Relaxed structures: P41212 SiO2(101) on R-3m B(10-11)

1 cell of SiO2(101) on 2 of B(10-11), with [010] along [1-210]; the film is strained by +4.1% and −1.2% in the plane and +0.7% along its normal. The learned potential PET-MAD placed the film on the substrate, for up to three pairs of terminations. DFT then relaxed up to 6 Å on each side of the interface, with the rest of the substrate held and the rest of the film rigid, and the same atoms of each slab alone.

The interface (96 B, 40 O and 20 Si atoms), relaxed in r2SCAN+rVV10:
156
Lattice="4.896 0 0 0 8.805 0 0 0 48" pbc="T T F"
B 2.449 1.077 6.501
B 2.45 2.673 6.55
B 0.001 5.48 6.501
B 0.002 7.075 6.55
B 0.896 1.88 6.937
B 3.997 1.881 6.938
B 1.549 6.283 6.938
B 3.344 6.282 6.937
B 1.558 0.407 7.797
B 3.336 0.406 7.798
B 0.888 4.809 7.798
B 4.006 4.809 7.797
B 1.574 3.313 7.863
B 3.324 3.313 7.864
B 0.876 7.715 7.864
B 4.022 7.715 7.863
B 1.007 1.838 8.729
B 3.891 1.838 8.729
B 1.443 6.241 8.729
B 3.455 6.24 8.729
B 2.448 0.91 9.213
B 0 5.313 9.213
B 2.448 2.693 9.299
B 0 7.095 9.299
B 0.001 2.365 10.335
B 2.449 6.767 10.335
B 0 4.169 10.429
B 2.448 8.572 10.429
B 1.443 3.222 10.912
B 3.453 3.222 10.912
B 1.005 7.624 10.912
B 3.891 7.624 10.912
B 1.577 0.247 11.839
B 3.319 0.247 11.839
B 0.871 1.752 11.759
B 4.025 1.752 11.759
B 0.871 4.649 11.839
B 4.025 4.649 11.839
B 1.577 6.155 11.759
B 3.319 6.155 11.759
B 1.443 3.18 12.685
B 3.453 3.18 12.685
B 1.005 7.582 12.685
B 3.891 7.582 12.685
B 0 2.237 13.188
B 2.448 6.639 13.188
B 0 4.024 13.279
B 2.448 8.427 13.279
B 2.448 3.739 14.334
B 0 8.141 14.334
B 0 1.123 14.426
B 2.448 5.526 14.426
B 1.443 0.18 14.928
B 3.453 0.18 14.928
B 1.005 4.583 14.928
B 3.891 4.583 14.928
B 1.577 3.114 15.774
B 3.319 3.114 15.774
B 0.871 7.516 15.774
B 4.025 7.516 15.774
B 0.871 1.608 15.854
B 4.025 1.608 15.854
B 1.577 6.01 15.854
B 3.319 6.01 15.854
B 1.443 0.139 16.701
B 3.453 0.139 16.701
B 1.005 4.541 16.701
B 3.891 4.541 16.701
B 2.45 3.603 17.197
B 4.892 7.997 17.206
B 0.001 0.984 17.29
B 2.448 5.385 17.301
B 2.446 0.692 18.314
B 2.449 2.486 18.421
B 0.003 5.089 18.367
B 0.003 6.886 18.461
B 1.006 1.535 18.886
B 3.867 1.537 18.921
B 1.444 5.933 18.941
B 3.477 5.917 18.981
B 1.565 0.075 19.727
B 3.308 0.075 19.767
B 1.559 2.949 19.835
B 0.883 4.469 19.788
B 4.044 4.453 19.837
B 3.311 2.951 19.872
B 0.888 7.364 19.887
B 4.025 7.358 19.915
B 0.878 1.479 20.642
B 3.954 1.495 20.691
B 1.57 5.894 20.714
B 3.379 5.865 20.758
B 2.391 0.584 21.145
B 2.369 2.315 21.24
B 0.082 4.969 21.256
B 0.028 6.699 21.294
O 2.332 8.453 22.206
O 2.186 2.972 22.678
Si 0.723 4.081 22.894
O 4.848 7.315 22.896
Si 3.438 8.2 23.291
O 3.988 0.84 23.729
Si 3.311 2.312 23.796
O 4.576 3.281 23.861
O 1.237 5.235 23.966
Si 1.03 6.815 24.166
O 2.531 7.396 24.371
O 2.433 2.226 25.139
O 0.198 7.362 25.455
Si 2.794 2.503 26.681
O 2.511 4.073 26.797
Si 4.728 7.154 27.039
O 4.333 2.174 27.058
O 3.211 6.617 27.152
O 0.763 5.927 27.531
O 1.886 1.567 27.626
Si 2.28 5.391 27.645
O 0.03 8.49 27.936
Si 0.354 1.271 28.035
O 2.589 4.993 29.174
O 0.144 1.768 29.552
Si 2.802 5.49 30.692
O 2.479 7.077 30.788
Si 4.728 1.37 31.081
O 4.333 5.194 31.1
O 3.211 0.832 31.194
O 0.763 0.143 31.573
O 1.886 4.587 31.668
Si 2.28 8.411 31.687
O 0.03 2.705 31.978
Si 0.354 4.292 32.077
O 2.589 8.013 33.216
O 0.144 4.788 33.594
Si 2.802 8.51 34.733
O 2.479 1.292 34.83
Si 4.728 4.39 35.123
O 4.333 8.215 35.142
O 3.211 3.853 35.236
O 0.763 3.163 35.615
Si 2.28 2.627 35.729
O 1.886 7.608 35.71
O 0.03 5.717 36.032
Si 0.353 7.304 36.102
O 2.595 2.272 37.257
O 0.142 7.707 37.655
Si 3.069 2.36 38.786
O 4.588 1.896 38.886
O 2.971 4.033 39.141
Si 0.08 7.311 39.202
Si 2.496 5.481 39.387
O 0.99 5.921 39.422
O 3.476 6.693 39.517
O 2.106 1.566 39.75
Si 0.541 1.375 40.239
O 0.41 8.486 40.183
O 0.104 2.077 41.532

The strained slab of P41212 SiO2(101) alone (40 O and 20 Si atoms), relaxed in r2SCAN+rVV10:
60
Lattice="4.896 0 0 0 8.805 0 0 0 33.6" pbc="T T F"
O 2.505 7.53 6.86
O 2.866 1.272 8.005
Si 3.01 8.375 8.027
O 4.594 8.285 8.494
O 1.116 3.168 8.59
Si 0.11 4.346 8.748
O 3.53 3.832 8.788
Si 2.564 2.475 8.955
O 0.541 5.794 9.043
Si 0.668 7.456 9.42
O 2.18 7.965 9.448
O 2.549 2.094 10.517
O 0.133 7.498 10.942
Si 2.774 2.465 12.07
O 2.452 4.05 12.171
O 4.307 2.164 12.476
Si 4.702 7.145 12.457
O 3.185 6.607 12.57
O 0.737 5.918 12.949
O 1.86 1.557 13.044
Si 2.254 5.381 13.063
O 0.004 8.48 13.354
Si 0.328 1.262 13.452
O 2.563 4.983 14.592
O 0.118 1.758 14.97
Si 2.776 5.48 16.11
O 2.453 7.067 16.206
Si 4.702 1.36 16.499
O 4.307 5.184 16.518
O 3.185 0.823 16.612
O 0.737 0.133 16.991
O 1.86 4.577 17.086
Si 2.254 8.401 17.105
O 0.004 2.696 17.396
Si 0.328 4.282 17.494
O 2.563 8.004 18.634
O 0.118 4.779 19.012
O 2.453 1.283 20.248
Si 2.776 8.501 20.151
Si 4.702 4.381 20.541
O 4.307 8.205 20.56
O 3.185 3.843 20.654
O 0.737 3.154 21.033
Si 2.254 2.617 21.147
O 1.86 7.598 21.128
O 0.004 5.707 21.45
Si 0.327 7.294 21.52
O 2.569 2.262 22.674
O 0.116 7.697 23.073
Si 3.043 2.35 24.204
O 4.562 1.887 24.304
O 2.945 4.023 24.558
Si 0.054 7.302 24.62
Si 2.47 5.471 24.805
O 0.964 5.911 24.839
O 3.45 6.683 24.935
O 2.08 1.556 25.168
O 0.384 8.477 25.601
Si 0.515 1.365 25.657
O 0.078 2.067 26.95
